Relaxed structures: Fm-3m PrH2(111) on I4/mmm Gd2BiO2(101)

4 cells of PrH2(111) on 2 of Gd2BiO2(101), with [10-1] along [010]; the film is strained by +3.6% and −0.9% in the plane and −0.4% along its normal. The learned potential PET-MAD placed the film on the substrate, for up to three pairs of terminations. DFT then relaxed up to 6 Å on each side of the interface, with the rest of the substrate held and the rest of the film rigid, and the same atoms of each slab alone.

The interface (8 Bi, 16 Gd, 32 H, 16 O and 16 Pr atoms), relaxed in r2SCAN+rVV10:
88
Lattice="3.8821 0 0 0 14.058 0 0 0 40.32" pbc="T T F"
O 3.878 0.632 6.887
O 1.937 7.662 6.887
Gd 1.937 1.556 7.336
Gd 3.878 8.585 7.336
Gd 1.938 6.052 8.51
Gd 3.879 13.081 8.51
O 1.937 0.037 8.784
O 3.878 7.066 8.784
Bi 3.866 3.372 9.396
Bi 1.925 10.401 9.396
O 1.939 6.543 10.624
O 3.88 13.572 10.624
Gd 1.938 0.564 11.026
Gd 3.879 7.593 11.026
Gd 1.941 4.843 12.136
Gd 0 11.872 12.136
O 0 5.927 12.448
O 1.941 12.956 12.448
Bi 0 2.144 13.381
Bi 1.941 9.173 13.381
O 1.941 5.391 14.313
O 0 12.419 14.313
Gd 0 6.474 14.625
Gd 1.941 13.503 14.625
Gd 1.938 3.732 15.818
Gd 0.01 10.81 15.851
O 3.879 4.828 16.147
O 1.952 11.903 16.201
Bi 1.948 8.113 16.897
Bi 3.881 1.106 17.002
O 1.935 4.222 18.025
O 0.023 11.303 18.029
Gd 3.877 5.318 18.327
Gd 1.963 12.349 18.447
Gd 0.035 9.606 19.419
Gd 1.925 2.725 19.634
O 1.982 10.628 19.878
O 3.867 3.806 20.072
Bi 1.96 6.982 20.336
Bi 3.856 0.082 20.599
H 1.906 3.261 21.919
Pr 3.838 4.761 22.339
H 1.811 10.467 22.526
Pr 3.761 11.704 22.9
Pr 1.88 1.108 23.033
Pr 1.843 8.264 23.117
H 3.797 6.923 23.362
H 1.885 5.549 23.515
H 3.825 2.491 23.556
H 1.832 12.82 23.611
H 3.781 9.457 23.704
H 3.796 14.029 24.166
H 3.821 4.653 25.146
H 3.801 11.7 25.26
H 1.869 1.227 25.355
H 1.87 8.156 25.434
Pr 3.813 2.417 26.042
Pr 1.88 5.79 25.994
Pr 1.861 12.912 26.047
Pr 3.807 9.454 26.112
H 1.873 3.554 26.817
H 3.816 7.054 26.827
H 3.805 0.052 26.867
H 1.866 10.635 26.854
H 3.811 2.376 28.4
H 1.87 5.89 28.4
H 3.811 9.405 28.4
H 1.87 12.919 28.4
Pr 3.81 0.073 29.239
Pr 1.869 3.587 29.239
Pr 3.81 7.102 29.239
Pr 1.869 10.616 29.239
H 1.87 1.278 30.093
H 3.811 4.793 30.093
H 1.87 8.307 30.093
H 3.811 11.822 30.093
H 3.809 0.072 31.697
H 1.868 3.586 31.697
H 3.809 7.101 31.697
H 1.868 10.615 31.697
Pr 1.87 1.278 32.438
Pr 3.811 4.793 32.438
Pr 1.87 8.307 32.438
Pr 3.811 11.822 32.438
H 3.81 2.48 33.341
H 1.869 5.995 33.341
H 3.81 9.509 33.341
H 1.869 13.024 33.341

The slab of I4/mmm Gd2BiO2(101) alone (8 Bi, 16 Gd and 16 O atoms), relaxed in r2SCAN+rVV10:
40
Lattice="3.8821 0 0 0 14.058 0 0 0 26.88" pbc="T T F"
O 3.878 0.632 6.836
O 1.937 7.662 6.836
Gd 1.937 1.556 7.285
Gd 3.878 8.585 7.285
Gd 1.938 6.052 8.46
Gd 3.879 13.081 8.46
O 1.937 0.037 8.734
O 3.878 7.066 8.734
Bi 3.866 3.372 9.345
Bi 1.925 10.401 9.345
O 1.939 6.543 10.574
O 3.88 13.572 10.574
Gd 1.938 0.564 10.975
Gd 3.879 7.593 10.975
Gd 1.941 4.843 12.086
Gd 0 11.872 12.086
O 0 5.927 12.397
O 1.941 12.956 12.397
Bi 0 2.144 13.33
Bi 1.941 9.173 13.33
O 1.941 5.391 14.263
O 0 12.419 14.263
Gd 0 6.474 14.574
Gd 1.941 13.503 14.574
Gd 1.941 3.754 15.838
Gd 0 10.783 15.838
O 0 4.847 16.104
O 1.941 11.876 16.104
Bi 0.001 1.117 17.175
Bi 1.941 8.146 17.175
O 1.941 4.304 17.988
O 0 11.333 17.988
Gd 0 5.423 18.308
Gd 1.941 12.451 18.308
Gd 1.941 3.009 19.739
Gd 0 10.038 19.739
O 0 3.987 20
O 1.941 11.016 20
Bi 3.881 0.346 20.11
Bi 1.94 7.375 20.11

The strained slab of Fm-3m PrH2(111) alone (32 H and 16 Pr atoms), relaxed in r2SCAN+rVV10:
48
Lattice="3.8821 0 0 0 14.058 0 0 0 25.6" pbc="T T F"
H 1.88 3.452 7.209
H 3.821 6.967 7.209
H 1.88 10.481 7.209
H 3.821 13.996 7.209
Pr 1.88 1.131 8.139
Pr 3.821 4.645 8.139
Pr 1.88 8.16 8.139
Pr 3.821 11.674 8.139
H 3.821 2.341 8.803
H 1.88 5.855 8.803
H 3.821 9.37 8.803
H 1.88 12.884 8.803
H 1.881 1.163 10.437
H 3.822 4.677 10.437
H 1.881 8.192 10.437
H 3.822 11.706 10.437
Pr 3.823 2.374 11.229
Pr 1.882 5.889 11.229
Pr 3.823 9.403 11.229
Pr 1.882 12.918 11.229
H 3.823 0.057 12.046
H 1.882 3.572 12.046
H 3.823 7.086 12.046
H 1.882 10.601 12.046
H 3.825 2.377 13.602
H 1.884 5.891 13.602
H 3.825 9.406 13.602
H 1.884 12.92 13.602
Pr 3.824 0.074 14.441
Pr 1.883 3.588 14.441
Pr 3.824 7.103 14.441
Pr 1.883 10.617 14.441
H 1.883 1.279 15.295
H 3.824 4.794 15.295
H 1.883 8.308 15.295
H 3.824 11.823 15.295
H 3.823 0.073 16.899
H 1.882 3.587 16.899
H 3.823 7.102 16.899
H 1.882 10.616 16.899
Pr 1.884 1.279 17.64
Pr 3.825 4.793 17.64
Pr 1.884 8.308 17.64
Pr 3.825 11.822 17.64
H 3.824 2.481 18.543
H 1.883 5.995 18.543
H 3.824 9.51 18.543
H 1.883 13.024 18.543

The interface (8 Bi, 16 Gd, 32 H, 16 O and 16 Pr atoms), relaxed in r2SCAN+rVV10:
88
Lattice="3.8821 0 0 0 14.058 0 0 0 40.32" pbc="T T F"
Bi 3.876 3.99 7.023
Bi 1.935 11.019 7.023
O 3.878 0.405 7.166
O 1.937 7.434 7.166
Gd 1.935 1.353 7.442
Gd 3.876 8.382 7.442
Gd 1.937 5.974 8.791
Gd 3.878 13.003 8.791
O 1.938 0.004 9.123
O 3.879 7.033 9.123
Bi 0.004 3.176 10.019
Bi 1.945 10.205 10.019
O 1.94 6.472 10.975
O 3.881 13.501 10.975
Gd 1.938 0.499 11.298
Gd 3.879 7.528 11.298
Gd 1.941 4.843 12.496
Gd 0 11.872 12.496
O 0 5.927 12.807
O 1.941 12.956 12.807
Bi 0 2.144 13.74
Bi 1.941 9.173 13.74
O 1.941 5.391 14.673
O 0 12.419 14.673
Gd 0 6.474 14.984
Gd 1.941 13.503 14.984
Gd 1.867 3.719 16.155
Gd 0.075 10.748 16.156
O 3.808 4.799 16.546
O 2.017 11.828 16.546
Bi 3.832 0.883 17.635
Bi 1.992 7.912 17.637
O 1.788 4.277 18.386
O 0.155 11.307 18.387
Gd 3.721 5.316 18.709
Gd 2.104 12.346 18.711
Gd 1.69 2.512 19.636
Gd 0.254 9.541 19.636
O 3.637 3.565 20.271
O 2.189 10.594 20.272
H 2.998 5.997 21.702
H 2.835 13.024 21.701
H 1.328 2.283 21.883
H 0.62 9.31 21.882
Pr 3.189 3.626 22.618
Pr 2.642 10.655 22.619
Pr 0.945 0.081 22.711
Pr 1.005 7.111 22.713
H 2.942 1.316 23.392
H 1.2 4.814 23.36
H 2.891 8.346 23.393
H 0.75 11.843 23.36
H 0.964 0.135 25.021
H 0.987 7.164 25.022
H 2.989 3.649 25.067
H 2.844 10.678 25.068
Pr 2.91 1.355 25.794
Pr 1.043 4.852 25.789
Pr 2.923 8.384 25.794
Pr 0.909 11.881 25.789
H 0.983 2.544 26.619
H 2.964 6.057 26.62
H 0.968 9.574 26.619
H 2.87 13.086 26.62
H 2.918 1.346 28.165
H 0.976 4.861 28.165
H 2.918 8.375 28.165
H 0.976 11.89 28.165
Pr 0.975 2.558 29.003
Pr 2.916 6.072 29.003
Pr 0.975 9.587 29.003
Pr 2.916 13.101 29.003
H 0.976 0.249 29.858
H 2.917 3.764 29.858
H 0.976 7.278 29.858
H 2.917 10.792 29.858
H 0.975 2.557 31.462
H 2.916 6.071 31.462
H 0.975 9.586 31.462
H 2.916 13.1 31.462
Pr 0.977 0.248 32.203
Pr 2.918 3.763 32.203
Pr 0.977 7.277 32.203
Pr 2.918 10.792 32.203
H 2.916 1.451 33.106
H 0.975 4.965 33.106
H 2.916 8.479 33.106
H 0.975 11.994 33.106

The slab of I4/mmm Gd2BiO2(101) alone (8 Bi, 16 Gd and 16 O atoms), relaxed in r2SCAN+rVV10:
40
Lattice="3.8821 0 0 0 14.058 0 0 0 26.88" pbc="T T F"
Bi 3.876 3.99 6.826
Bi 1.935 11.019 6.826
O 3.878 0.405 6.969
O 1.937 7.434 6.969
Gd 1.935 1.353 7.245
Gd 3.876 8.382 7.245
Gd 1.937 5.974 8.593
Gd 3.878 13.003 8.593
O 1.938 0.004 8.926
O 3.879 7.033 8.926
Bi 0.004 3.176 9.821
Bi 1.945 10.205 9.821
O 1.94 6.472 10.777
O 3.881 13.501 10.777
Gd 1.938 0.499 11.1
Gd 3.879 7.528 11.1
Gd 1.941 4.843 12.298
Gd 0 11.872 12.298
O 0 5.927 12.61
O 1.941 12.956 12.61
Bi 0 2.144 13.542
Bi 1.941 9.173 13.542
O 1.941 5.391 14.475
O 0 12.419 14.475
Gd 0 6.474 14.787
Gd 1.941 13.503 14.787
Gd 1.941 3.683 15.931
Gd 0.001 10.713 15.931
O 0 4.772 16.312
O 1.941 11.801 16.312
Bi 3.881 0.907 17.609
Bi 1.94 7.936 17.608
O 1.942 4.253 18.154
O 0.001 11.282 18.154
Gd 0.001 5.315 18.444
Gd 1.942 12.344 18.444
Gd 1.943 2.707 19.61
Gd 0.002 9.736 19.61
O 0.001 3.683 20.083
O 1.942 10.713 20.083

The interface (8 Bi, 16 Gd, 32 H, 16 O and 16 Pr atoms), relaxed in r2SCAN+rVV10:
88
Lattice="3.8821 0 0 0 14.058 0 0 0 40.32" pbc="T T F"
O 0 6.394 6.906
O 1.941 13.424 6.906
Gd 1.943 5.443 6.971
Gd 0.002 12.472 6.971
Bi 3.877 2.952 8.257
Bi 1.936 9.981 8.257
O 1.94 6.301 8.876
O 3.881 13.33 8.876
Gd 1.939 0.32 9.031
Gd 3.88 7.349 9.031
Gd 1.941 4.796 10.533
Gd 3.882 11.825 10.533
O 3.881 5.925 10.74
O 1.94 12.954 10.74
Bi 0 2.144 11.676
Bi 1.941 9.173 11.676
O 1.941 5.391 12.609
O 0 12.419 12.609
Gd 0 6.474 12.92
Gd 1.941 13.503 12.92
Gd 1.941 3.771 14.163
Gd 0 10.8 14.163
O 0 4.854 14.474
O 1.941 11.883 14.474
Bi 0 1.161 15.187
Bi 1.942 8.19 15.187
O 2.007 4.34 16.349
O 3.819 11.369 16.349
Gd 0.06 5.479 16.584
Gd 1.883 12.508 16.584
Gd 2.083 2.771 18.022
Gd 3.747 9.801 18.023
O 0.135 3.832 18.147
O 1.812 10.861 18.147
Bi 3.819 0.227 19.149
Bi 2.014 7.254 19.148
Gd 0.257 4.818 20.059
Gd 1.694 11.849 20.058
O 2.188 3.71 20.299
O 3.644 10.74 20.299
H 2.857 1.373 22.268
H 0.698 4.887 22.265
H 2.982 8.402 22.268
H 1.258 11.916 22.265
Pr 0.921 0.212 22.798
Pr 2.638 3.626 22.847
Pr 1.036 7.241 22.797
Pr 3.2 10.655 22.846
H 0.761 2.46 23.575
H 2.891 5.968 23.557
H 1.195 9.489 23.574
H 2.948 12.997 23.558
H 0.964 0.127 25.181
H 2.85 3.629 25.232
H 0.996 7.156 25.181
H 2.992 10.658 25.232
Pr 0.918 2.427 25.987
Pr 2.931 5.938 25.961
Pr 1.042 9.456 25.987
Pr 2.911 12.967 25.962
H 2.875 1.22 26.79
H 0.977 4.748 26.796
H 2.968 8.249 26.79
H 0.983 11.777 26.796
H 0.98 2.425 28.348
H 2.922 5.939 28.348
H 0.98 9.454 28.348
H 2.922 12.968 28.348
Pr 2.92 1.213 29.186
Pr 0.979 4.728 29.186
Pr 2.92 8.242 29.186
Pr 0.979 11.757 29.186
H 0.98 0.008 30.041
H 2.921 3.522 30.041
H 0.98 7.037 30.041
H 2.921 10.551 30.041
H 2.92 1.214 31.645
H 0.979 4.729 31.645
H 2.92 8.243 31.645
H 0.979 11.758 31.645
Pr 0.981 0.008 32.386
Pr 2.922 3.523 32.386
Pr 0.981 7.037 32.386
Pr 2.922 10.552 32.386
H 0.979 2.321 33.289
H 2.92 5.835 33.289
H 0.979 9.35 33.289
H 2.92 12.864 33.289

The slab of I4/mmm Gd2BiO2(101) alone (8 Bi, 16 Gd and 16 O atoms), relaxed in r2SCAN+rVV10:
40
Lattice="3.8821 0 0 0 14.058 0 0 0 26.88" pbc="T T F"
O 0 6.394 6.817
O 1.941 13.424 6.817
Gd 1.943 5.443 6.883
Gd 0.002 12.472 6.883
Bi 3.877 2.952 8.168
Bi 1.936 9.981 8.168
O 1.94 6.301 8.788
O 3.881 13.33 8.788
Gd 1.939 0.32 8.942
Gd 3.88 7.349 8.942
Gd 1.941 4.796 10.444
Gd 3.882 11.825 10.444
O 3.881 5.925 10.652
O 1.94 12.954 10.652
Bi 0 2.144 11.587
Bi 1.941 9.173 11.587
O 1.941 5.391 12.52
O 0 12.419 12.52
Gd 0 6.474 12.831
Gd 1.941 13.503 12.831
Gd 1.941 3.771 14.074
Gd 0 10.8 14.074
O 0 4.854 14.386
O 1.941 11.883 14.386
Bi 0.001 1.178 15.099
Bi 1.941 8.207 15.099
O 1.941 4.347 16.268
O 0 11.376 16.268
Gd 0 5.515 16.483
Gd 1.941 12.544 16.483
Gd 1.941 2.902 18.009
Gd 0 9.931 18.009
O 0 3.99 18.152
O 1.941 11.019 18.152
Bi 3.881 0.26 18.791
Bi 1.94 7.289 18.791
O 1.941 3.836 20.136
Gd 0 4.842 20.095
O 0 10.865 20.136
Gd 1.941 11.871 20.095
